Relaxed structures: amorphous Ge17As8Te75

A learned potential made each cell by melting and quenching, and DFT then relaxed it at 0 K.

A cell of the glass, with its volume free (8 As, 17 Ge and 75 Te atoms), relaxed in r2SCAN+rVV10:
100
Lattice="15.2054 0 0 0 15.2054 0 0 0 15.2054" pbc="T T T"
As 6.063 11.992 0.126
Ge 1.542 15.013 0.197
Te 7.236 2.43 0.293
Te 9.775 8.883 0.668
Te 7.322 5.716 0.91
As 7.168 8.321 1.124
Te 10.049 14.729 1.098
Te 14.426 5.494 1.339
Te 3.469 5.986 1.314
Te 3.892 15.102 1.258
Ge 0.385 1.674 1.551
Te 11.043 6.642 1.674
Te 12.145 11.259 1.892
As 7.723 11.814 1.995
Te 13.096 1.4 2.338
Te 1.874 10.021 2.393
Te 4.395 8.913 2.582
Ge 1.415 5.223 2.738
Te 7.839 14.374 2.682
Te 14.273 12.893 2.789
Te 6.146 2.748 2.852
As 5.655 5.364 2.928
Te 3.026 13.236 3.224
Te 1.763 2.753 3.506
Te 12.922 7.589 3.504
Te 9.949 3.132 3.551
As 12.611 3.506 3.853
Te 6.245 10.719 3.866
Te 9.958 9.904 4.636
Te 0.887 6.779 4.74
Te 12.134 13.459 4.662
Te 7.996 5.843 5.243
Te 9.343 1.135 5.328
Te 2.831 15.008 5.383
Te 2.684 11.145 5.556
Te 14.256 10.027 5.844
Te 11.711 6.39 5.873
Te 3.388 6.691 5.866
Ge 11.905 11.16 5.874
Te 0.166 14.586 5.925
Te 6.374 13.574 5.966
Te 13.158 2.465 6.195
Te 5.096 2.8 6.287
Te 6.527 7.955 6.455
Ge 0.513 12.058 6.678
Ge 8.683 9.431 6.837
Ge 7.304 4.073 7.087
Ge 4.397 12.358 7.198
Te 13.564 5.007 7.308
Te 3.35 4.49 7.562
Te 9.361 2.61 7.659
Te 11.824 14.255 8.085
As 6.373 15.013 8.217
Te 11.265 11.502 8.381
Te 10.282 8.191 8.509
Te 5.207 10.244 8.474
Ge 7.723 11.007 8.577
Te 3.933 14.282 8.945
Te 7.119 5.56 9.218
As 1.338 9.323 9.195
Te 1.235 11.982 9.229
Te 7.886 13.364 9.648
Te 14.688 1.147 9.843
Te 14.101 8.487 9.761
Te 4.279 2.24 10.178
Te 11.53 4.214 10.249
Te 4.266 7.379 10.41
Te 8.412 9.193 10.376
Te 10.951 14.839 10.635
Te 0.67 4.676 10.898
Ge 6.12 3.943 11.007
Ge 13.748 3.199 11.172
Te 13.969 12.047 11.233
Ge 2.584 9.152 11.38
Ge 13.427 14.613 11.39
Ge 14.872 6.952 11.732
Te 7.939 2.327 12.058
Te 3.555 11.45 12.057
Te 10.954 7.928 12.157
Ge 9.975 4.003 12.355
Te 5.548 14.327 12.431
Ge 4.095 1.251 12.614
Te 4.654 5.523 12.584
Te 8.789 6.298 12.801
Te 1.554 0.744 12.925
Te 11.785 11.627 12.939
Te 12.96 6.488 13.439
Te 1.203 8.223 13.37
Ge 13.346 2.577 13.582
Te 7.813 11.051 13.63
Te 8.947 14.216 13.801
Te 6.312 8.676 13.863
Te 13.308 0.01 13.991
Te 4.668 3.01 14.489
Te 11.065 3.227 14.624
Te 0.391 3.563 14.784
Te 13.178 10.124 14.848
Te 2.688 11.088 14.884
As 6.491 14.413 14.913
Te 0.362 12.615 15.037

A cell of the glass, with its volume free (8 As, 17 Ge and 75 Te atoms), relaxed in r2SCAN+rVV10:
100
Lattice="15.2521 0 0 0 15.2521 0 0 0 15.2521" pbc="T T T"
Ge 5.951 4.526 0.361
Ge 8.708 6.429 0.419
Te 8.401 11.884 0.371
Te 0.265 1.827 0.576
Te 3.091 6.993 0.788
As 6.122 0.642 1.222
Te 6.239 6.985 1.294
Te 12.545 12.19 1.484
Te 12.352 7.864 1.821
Te 3.022 10.316 1.78
Te 3.109 2.579 1.858
Te 8.962 2.774 2.036
Te 3.216 14.4 2.139
Te 12.097 0.744 2.223
As 6.284 2.931 2.244
Te 10.241 5.283 2.35
Te 8.819 10.242 2.611
Te 10.077 13.984 2.616
Ge 11.486 10.145 2.72
Te 0.579 10.948 2.79
Te 14.922 7.687 3.163
Te 0.786 13.799 3.248
Te 7.391 14.742 3.284
Te 13.749 4.371 3.431
Te 3.015 4.81 3.742
As 12.149 2.458 4.239
Ge 8.125 5.655 4.336
Te 2.609 7.73 4.416
Ge 0.735 3.965 4.746
Te 1.031 1.43 5.137
Te 9.243 8.014 5.079
Te 8.157 1.987 5.179
Te 12.341 10.473 5.166
Ge 13.824 8.314 5.517
Te 13.11 14.054 5.465
Ge 13.741 1.318 5.706
Te 6.002 10.212 5.681
Te 2.565 12.087 5.952
Te 9.512 4.292 6.311
Te 12.118 6.554 6.491
Te 9.069 12.772 6.511
Te 4.632 13.899 6.461
Te 5.83 6.065 6.558
Ge 7.27 8.229 6.74
Te 0.878 5.184 7.029
As 2.408 7.974 7.004
Ge 3.79 10.091 7.086
Te 0.246 9.48 7.18
Te 14.897 13.468 7.491
Te 3.949 2.892 7.745
Te 7.466 1.039 7.75
Ge 13.683 4.9 7.821
Te 9.906 14.974 7.872
Te 12.908 2.319 7.991
Ge 7.426 4.363 8.115
As 7.675 11.629 8.447
Ge 5.51 12.83 8.676
Te 2.405 1.071 9.118
Te 12.393 11.516 9.081
Te 8.086 8.794 9.186
As 13.111 14.044 9.333
Te 4.274 10.744 9.611
Te 4.85 6.82 9.674
Te 8.798 6.105 9.909
Ge 4.1 4.29 9.968
Te 0.49 2.796 10.075
Te 13.784 6.081 10.22
Te 1.215 6.679 10.236
Te 1.637 12.606 10.441
Te 5.661 14.645 10.549
Te 10.213 3.056 10.67
Te 8.423 12.552 10.76
Te 10.615 10.851 11.089
Te 6.015 3.142 11.314
As 2.083 4.44 11.391
Te 14.736 14.183 11.372
Te 10.322 0.414 11.672
Ge 7.044 5.465 11.942
Ge 3.548 13.805 11.9
Te 5.15 7.217 12.438
Te 11.431 4.401 12.818
As 13.867 3.525 12.861
Te 2.008 9.23 12.86
Te 13.966 10.641 12.85
Te 2.846 0.798 13.02
Te 13.314 7.97 13.082
Te 4.681 12.338 13.74
Te 7.742 9.8 13.826
Te 13.513 1.103 13.927
Te 8.189 4.286 14.111
Te 9.929 8.194 14.122
Te 11.677 11.736 14.058
Te 7.447 0.344 14.284
Te 0.495 7.225 14.343
Te 10.358 0.848 14.371
Ge 2.497 11.15 14.545
Te 0.495 12.86 14.579
Te 3.318 4.501 14.909
Te 13.723 4.941 15.079
Ge 1.825 15.028 15.199

A cell of the glass, with its volume free (8 As, 17 Ge and 75 Te atoms), relaxed in r2SCAN+rVV10:
100
Lattice="15.0251 0 0 0 15.0251 0 0 0 15.0251" pbc="T T T"
Te 9.103 0.77 0.246
Te 14.552 4.588 0.244
Te 8.801 7.652 0.423
Te 12.796 0.496 0.647
Te 7.904 11.68 1.049
Ge 3.81 14.814 1.034
Ge 6.145 2.404 1.053
Te 3.747 3.908 1.232
Te 3.032 12.325 1.282
Te 10.394 3.837 1.417
Ge 12.88 2.976 1.489
Te 1.811 1.359 1.689
Te 5.071 6.411 1.851
Ge 14.265 8.116 2.056
Te 10.099 9.346 2.18
Te 0.681 5.927 2.338
As 13.806 11.921 2.681
Te 5.613 0.299 2.828
Te 11.931 7.254 2.895
Te 9.439 13.265 2.883
Te 7.753 5.932 3.305
Te 0.433 10.001 3.432
Te 6.845 3.313 3.642
Te 4.417 9.409 3.567
Te 4.727 12.149 3.627
Ge 10.634 3.278 3.976
Te 0.145 13.77 3.964
Te 13.255 2.992 4.118
As 3.942 6.154 4.275
Ge 12.612 15.018 4.304
As 4.083 3.628 4.356
Te 11.82 11.955 4.516
Te 7.725 12.281 4.942
Te 9.637 1.066 4.976
Te 1.42 2.966 5.459
Te 9.711 5.206 5.461
Ge 12.386 6.386 5.584
Te 6.433 8.975 5.691
As 5.905 6.419 5.789
Te 0.13 7.707 5.856
Te 2.531 0.515 5.974
Te 1.023 12.11 6.486
Te 6.325 0.194 6.618
Te 11.052 8.544 6.57
Te 13.11 0.142 6.95
Te 13.369 11.524 6.975
Te 4.138 3.59 7.186
Te 9.365 12.259 7.184
Te 4.698 12.473 7.182
Te 10.873 1.689 7.415
Te 3.878 6.375 7.624
Ge 13.634 8.924 7.753
Te 6.892 3.497 7.935
Te 3.932 9.738 7.856
Te 0.576 6.049 8.076
Te 7.679 8.679 8.515
Te 8.158 14.533 8.456
Ge 1.981 0.529 8.587
Te 12.923 5.482 8.73
Te 1.46 10.465 8.907
Te 0.607 2.701 9.033
As 10.056 7.702 8.954
Te 9.53 5.03 9.401
As 6.995 5.528 9.575
Ge 5.523 13.313 9.635
Te 0.429 13.798 9.926
Te 4.233 0.661 9.984
Te 11.326 13.328 10.186
Te 10.617 10.328 10.343
Ge 14.441 1.067 10.725
Te 11.838 1.168 10.653
Ge 12.918 6.871 11.073
Te 13.165 9.533 11.073
Te 7.966 1.712 11.218
Te 3.775 7.82 11.241
Te 3.862 11.977 11.443
Te 3.995 3.715 11.548
Ge 6.619 3.954 11.48
As 1.295 8.508 11.733
Te 0.265 6.109 11.957
Te 6.974 8.765 12.049
Te 7.696 12.766 12.042
Ge 2.633 14.483 12.122
Te 13.095 12.99 12.452
Te 0.641 2.04 12.821
Te 11.074 6.41 12.941
Te 11.637 3.596 13.066
Te 9.51 9.275 13.148
Te 3.85 5.877 13.246
Ge 9.143 2.623 13.36
As 5.506 12.418 13.508
Te 4.734 0.532 13.781
Te 7.444 4.573 13.924
Te 0.771 13.008 14.218
Ge 9.047 13.29 14.234
Te 1.555 9.278 14.259
Te 5.775 9.835 14.315
Te 11.399 12.045 14.46
Te 13.848 8.947 14.655
Ge 0.221 0.434 14.85

A cell of the glass, with its volume free (8 As, 17 Ge and 75 Te atoms), relaxed in r2SCAN+rVV10:
100
Lattice="15.3001 0 0 0 15.3001 0 0 0 15.3001" pbc="T T T"
Te 4.698 2.047 0.029
Te 13.638 13.779 0.01
Te 1.372 14.896 0.06
Te 3.795 9.642 0.229
Te 6.563 6.012 0.578
Te 11.584 9.468 0.567
Te 9.345 5.763 0.808
Te 3.336 6.925 0.77
Te 0.914 10.477 1.121
Te 7.661 10.887 1.109
Ge 3.212 0.538 1.701
Ge 10.73 11.81 1.732
Te 0.036 7.59 1.812
Te 9.463 2.257 1.934
Te 5.719 3.941 2.29
Te 14.553 4.785 2.667
Te 12.803 8.358 2.72
Te 13.303 12.526 2.719
Te 9.363 14.769 2.688
As 11.994 5.046 2.842
As 4.444 13.993 2.837
Te 13.585 1.509 2.908
Ge 4.021 7.067 3.308
Te 2.093 2.157 3.422
As 11.415 2.715 3.694
Te 4.344 9.645 3.788
Te 8.202 7.776 3.937
Te 2.256 13.589 4.312
Ge 12.951 14.649 4.278
Te 6.116 5.943 4.485
Te 10.372 10.315 4.593
Te 5.387 0.329 4.696
Te 2.546 5.412 4.74
Te 1.226 10.379 4.68
Te 8.075 11.735 5.136
Te 10.516 14.941 5.212
Te 11.334 6.077 5.329
As 2.892 0.65 5.467
Te 13.96 10.62 5.583
Te 14.069 6.84 5.807
Ge 7.373 9.337 5.899
Te 14.986 3.017 6.203
Te 14.729 14.119 6.203
Te 1.713 7.511 6.393
Te 4.867 8.951 6.446
Te 11.469 3.447 6.984
As 11.049 9.545 7.124
Te 8.225 2.874 7.15
Te 8.257 5.734 7.557
Ge 14.199 0.952 7.671
Te 5.55 2.108 7.738
Te 1.919 3.555 7.724
Te 11.133 12.077 7.788
Te 8.661 8.888 8.147
Ge 14.512 10.532 8.225
Te 11.701 0.885 8.307
Te 1.834 10.599 8.299
Ge 14.074 6.427 8.416
Ge 4.929 12.387 8.4
Te 7.489 13.329 8.533
Ge 1.256 5.959 8.563
Te 3.566 14.673 8.904
As 4.701 4.284 9.026
As 1.133 13.754 9.084
Te 12.211 4.843 9.299
Te 13.411 8.642 9.626
Ge 7.014 4.983 9.736
Te 13.199 12.3 9.682
Te 0.239 0.819 9.863
Te 3.042 7.057 10.127
Te 8.483 2.924 10.497
Ge 2.058 10.799 10.892
Ge 7.859 13.97 10.985
Te 4.715 11.415 11.067
Te 3.827 3.22 11.277
Te 10.184 15.133 11.285
Te 6.834 6.955 11.442
Te 0.633 12.865 11.614
Te 5.909 0.227 11.728
Te 0.382 4.45 11.664
Te 9.539 7.064 11.892
As 4.003 13.755 12.136
Te 13.727 6.348 12.336
Te 1.262 8.788 12.37
Te 8.017 11.747 12.39
Ge 2.824 5.472 12.452
Te 13.351 0.282 12.945
Te 7.945 3.296 13.189
Te 12.224 4.142 13.413
Ge 9.769 5.08 13.613
Te 0.567 2.004 13.881
Te 15.045 10.576 13.89
Ge 10.012 14.939 13.892
Te 11.2 12.586 14.385
Te 6.593 9.098 14.607
Ge 6.978 12.646 14.603
Te 4.378 12.936 14.668
Te 11.543 1.479 14.888
Te 7.715 15.105 15.092
Te 2.44 3.651 15.244

A cell of the glass, with its volume free (8 As, 17 Ge and 75 Te atoms), relaxed in r2SCAN+rVV10:
100
Lattice="15.0719 0 0 0 15.0719 0 0 0 15.0719" pbc="T T T"
As 0.597 12.022 0.053
Te 0.126 5.18 0.186
Te 13.164 12.667 0.217
Ge 6.942 3.333 0.387
Te 11.088 4.969 0.456
Ge 13.137 3.174 0.73
Te 4.337 2.994 0.949
Te 8.683 8.008 0.906
Te 0.851 9.427 0.936
Te 5.674 10.953 0.931
Ge 13.098 6.468 0.997
Te 7.011 14.635 1.117
Te 11.241 0.566 1.337
Ge 3.123 14.368 1.593
Te 0.907 0.664 1.878
Te 4.964 8.562 2.159
Te 9.508 11.842 2.183
Ge 4.955 0.8 2.311
Te 8.376 3.212 2.543
Ge 8.911 0.654 2.592
Te 12.389 9.684 2.642
Te 3.257 12.079 2.881
As 6.974 11.876 3.063
Te 12.72 14.099 3.105
Ge 9.663 9.139 3.245
Te 13.832 3.899 3.349
Te 3.109 5.108 3.266
Te 13.32 7.095 3.506
Te 10.039 6.452 4.257
Te 6.827 9.495 4.318
Te 0.779 12.267 4.277
Te 7.277 6.047 4.546
Te 1.646 9.156 4.538
Te 11.532 3.021 4.621
Ge 10.426 12.575 4.634
Te 5.492 1.396 4.796
Te 1.309 1.736 5.007
Ge 3.533 3.183 5.019
Te 8.89 14.733 5.032
Te 1.75 6.34 5.403
Te 12.684 0.658 5.529
Te 9.224 10.508 6.036
Te 7.808 3.88 6.207
Te 12.79 12.587 6.233
Te 12.874 9.631 6.513
Ge 2.059 12.331 6.671
Te 2.516 0.053 6.884
Te 12.64 6.544 6.969
Te 0.569 9.307 7.087
Te 5.839 12.488 7.137
Te 3.815 4.59 7.203
Ge 10.091 7.433 7.157
Te 4.198 9.437 7.721
Te 14.026 3.132 7.778
Te 6.513 7.728 7.956
Te 8.809 5.356 8.329
Te 7.351 14.545 8.301
Te 15.03 12.525 8.445
Te 5.334 2.604 8.518
Te 10.12 12.462 8.655
As 0.474 0.039 8.756
Te 10.29 1.565 8.905
Te 0.526 4.865 9.241
As 4.877 11.426 9.343
Ge 13.487 6.409 9.437
Ge 11.748 10.366 9.59
Ge 12.334 2.943 9.767
Te 10.024 8.431 9.777
Te 3.25 7.067 10.008
As 7.101 10.427 10.028
Te 2.562 14.392 10.205
Ge 10.977 14.447 10.18
As 5.829 6.728 10.285
Te 3.292 2.019 10.406
Te 14.295 8.68 10.383
Te 6.135 14.471 10.764
Te 11.66 5.222 10.889
Te 13.533 14.582 10.961
As 13.386 1.999 11.747
Te 7.067 3.753 11.813
Te 6.288 8.786 11.909
Te 7.506 12.313 11.917
Te 3.047 5.213 12.12
Te 12.004 11.19 12.154
Te 2.876 10.24 12.397
Te 0.569 11.705 12.503
Te 10.28 14.487 12.728
Te 14.721 6.997 12.795
Te 11.012 2.086 12.962
Te 1.491 2.396 13.299
Ge 4.103 1.695 13.449
Te 7.578 1.595 13.626
Te 9.696 10.687 13.566
Ge 1.809 8.319 13.83
Te 7.405 5.477 14.008
As 10.347 8.179 14.007
Te 3.88 14.116 14.208
Te 3.916 6.783 14.269
Te 15.056 0.248 14.352
Te 12.895 8.86 14.915

A cell of the glass, with its volume free (8 As, 17 Ge and 75 Te atoms), relaxed in r2SCAN+rVV10:
100
Lattice="15.2493 0 0 0 15.2493 0 0 0 15.2493" pbc="T T T"
As 5.81 5.203 0.01
Te 10.391 4.743 0.202
As 10.288 11.717 0.325
Te 1.5 0.96 0.593
Te 13.085 9.716 1.134
Te 9.724 14.677 1.058
Ge 9.921 7.137 1.172
Te 5.502 12.902 1.164
Te 2.01 3.651 1.344
Te 7.389 7.636 1.275
Te 13.49 13.769 1.317
Te 14.013 6.734 1.736
Te 3.283 7.175 1.664
Te 13.877 1.308 1.9
Te 7.829 1.546 1.888
Te 1.79 9.521 2.315
Te 8.791 10.955 2.367
Te 0.6 12.697 2.354
Ge 6.112 14.954 2.662
Te 14.856 4.169 2.768
Te 5.808 3.856 2.958
Ge 9.248 13.342 3.297
Te 3.931 0.901 3.482
Ge 6.841 6.181 3.483
Te 11.002 7.52 3.52
Te 11.746 1.305 3.867
Te 11.127 3.99 3.905
Te 5.169 8.164 4.051
Te 12.085 10.901 4.669
As 7.309 14.145 4.659
As 8.865 8.523 4.77
Te 2.233 9.986 5.011
Te 6.298 11.717 4.964
Te 11.277 13.489 5.011
Te 3.508 12.44 5.107
Te 0.226 13.334 5.082
Te 0.523 0.83 5.178
Te 2.829 4.713 5.242
As 8.421 6.177 5.407
Te 0.529 6.122 5.884
Te 4.733 0.449 6.12
Ge 10.465 9.611 6.375
Te 10.862 4.11 6.682
Te 4.629 7.764 6.745
Ge 13.925 10.309 6.823
Ge 2.271 0.446 7.097
Ge 6.743 6.263 7.225
Te 8.937 1.023 7.536
Ge 6.879 9.613 7.469
Te 6.129 3.738 7.558
Te 12.293 8.265 7.588
Te 13.032 0.491 7.717
Ge 3.518 4.058 7.681
Te 9.118 11.489 7.671
Te 13.262 3.296 7.768
Ge 1.026 6.967 8.324
Te 1.816 13.473 8.326
Te 1.183 9.605 8.512
Te 13.311 12.313 8.493
Te 7.271 14.37 8.596
Te 1.934 2.335 8.867
Te 5.288 11.174 9.006
Te 7.955 7.646 9.064
Ge 10.917 0.749 9.283
Te 3.254 6.054 9.395
Ge 10.958 12.01 9.512
Te 14.263 6.115 9.746
Te 0.025 15.04 10.026
Te 5.638 0.618 10.383
As 4.698 9.24 10.644
Te 11.275 2.953 10.698
Te 7.149 2.888 10.979
Te 10.404 14.12 11.01
Te 2.129 9.712 11.101
Te 11.155 10.072 11.241
Te 0.85 4.852 11.556
Te 5.543 12.915 11.973
Te 1.893 14.206 12.009
Te 8.109 5.962 12.163
Te 8.484 10.099 12.283
Te 14.128 1.215 12.521
Te 3.252 2.996 12.472
Te 14.014 8.209 12.695
Te 5.429 6.418 12.828
Te 13.171 12.332 12.8
Te 5.324 10.268 13.013
Te 10.476 1.799 13.108
Ge 1.377 1.271 13.215
As 7.822 2.039 13.383
Te 14.372 4.253 13.615
Te 8.533 12.459 13.814
As 15.118 13.756 13.999
Ge 14.267 10.37 14.1
Te 4.346 14.117 14.245
Ge 8.014 4.38 14.261
Te 2.254 7.481 14.326
Ge 15.021 6.621 14.523
Te 1.29 11.497 14.623
Te 10.857 9.131 14.745
Te 4.651 2.789 14.904
